Relaxed structures: Pd(111) on BeO(11−20) (wurtzite structure)

The metal film is strained to fit the substrate, and the learned potential PET-MAD placed it. DFT then relaxed the substrate's upper half and the film's two nearest planes, with the rest of the film rigid.

The substrate's slab alone (28 Be and 28 O atoms), relaxed in r2SCAN+rVV10:
56
Lattice="-4.6535 0 0 0 -8.7249 0 0 0 27.9376" pbc="T T F"
O -1.571 -8.158 5.5
O -3.082 -5.976 5.502
O -1.571 -3.795 5.5
O -3.082 -1.614 5.502
Be -1.718 -6.655 5.68
Be -2.934 -4.474 5.682
Be -1.718 -2.292 5.68
Be -2.934 -0.111 5.682
O -3.874 -8.192 6.801
Be -3.893 -6.544 6.768
O -0.779 -6.011 6.8
Be -0.759 -4.363 6.768
O -3.874 -3.829 6.801
Be -3.893 -2.181 6.768
O -0.779 -1.649 6.8
Be -0.759 0 6.768
O -1.545 -8.197 8.163
Be -1.554 -6.552 8.177
O -3.108 -6.016 8.164
Be -3.098 -4.371 8.178
O -1.545 -3.835 8.163
Be -1.554 -2.189 8.177
O -3.108 -1.654 8.164
Be -3.098 -0.008 8.178
O -3.878 -8.196 9.509
Be -3.878 -6.549 9.509
O -0.775 -6.015 9.509
Be -0.775 -4.368 9.509
O -3.878 -3.834 9.509
Be -3.878 -2.186 9.509
O -0.775 -1.653 9.509
Be -0.775 -0.005 9.509
Be -1.555 -6.552 10.84
Be -3.099 -4.37 10.841
Be -1.555 -2.189 10.84
Be -3.099 -0.008 10.841
O -1.545 -8.198 10.855
O -3.108 -6.016 10.856
O -1.545 -3.835 10.855
O -3.108 -1.654 10.856
O -3.874 -8.192 12.217
Be -3.893 -6.544 12.25
O -0.779 -6.011 12.217
Be -0.76 -4.363 12.25
O -3.874 -3.83 12.217
Be -3.893 -2.182 12.25
O -0.779 -1.649 12.217
Be -0.76 -0.001 12.25
Be -1.719 -6.657 13.334
Be -2.933 -4.476 13.334
Be -1.719 -2.294 13.334
Be -2.933 -0.113 13.334
O -1.572 -8.159 13.517
O -3.082 -5.977 13.517
O -1.572 -3.796 13.517
O -3.082 -1.615 13.517

The strained film alone (24 Pd atoms), relaxed in r2SCAN+rVV10:
24
Lattice="-4.6535 0 0 0 -8.7249 0 0 0 27.9376" pbc="T T F"
Pd -1.818 -7.817 15.826
Pd -4.145 -6.363 15.826
Pd -1.818 -4.909 15.826
Pd -4.145 -3.455 15.826
Pd -1.818 -2.001 15.826
Pd -4.145 -0.547 15.826
Pd -3.493 -7.818 18.047
Pd -1.166 -6.364 18.047
Pd -3.493 -4.91 18.047
Pd -1.166 -3.456 18.047
Pd -3.493 -2.002 18.047
Pd -1.166 -0.548 18.047
Pd -0.496 -7.819 20.235
Pd -2.823 -6.365 20.235
Pd -0.496 -4.911 20.235
Pd -2.823 -3.456 20.235
Pd -0.496 -2.002 20.235
Pd -2.823 -0.548 20.235
Pd -2.047 -7.819 22.482
Pd -4.374 -6.365 22.482
Pd -2.047 -4.911 22.482
Pd -4.374 -3.456 22.482
Pd -2.047 -2.002 22.482
Pd -4.374 -0.548 22.482
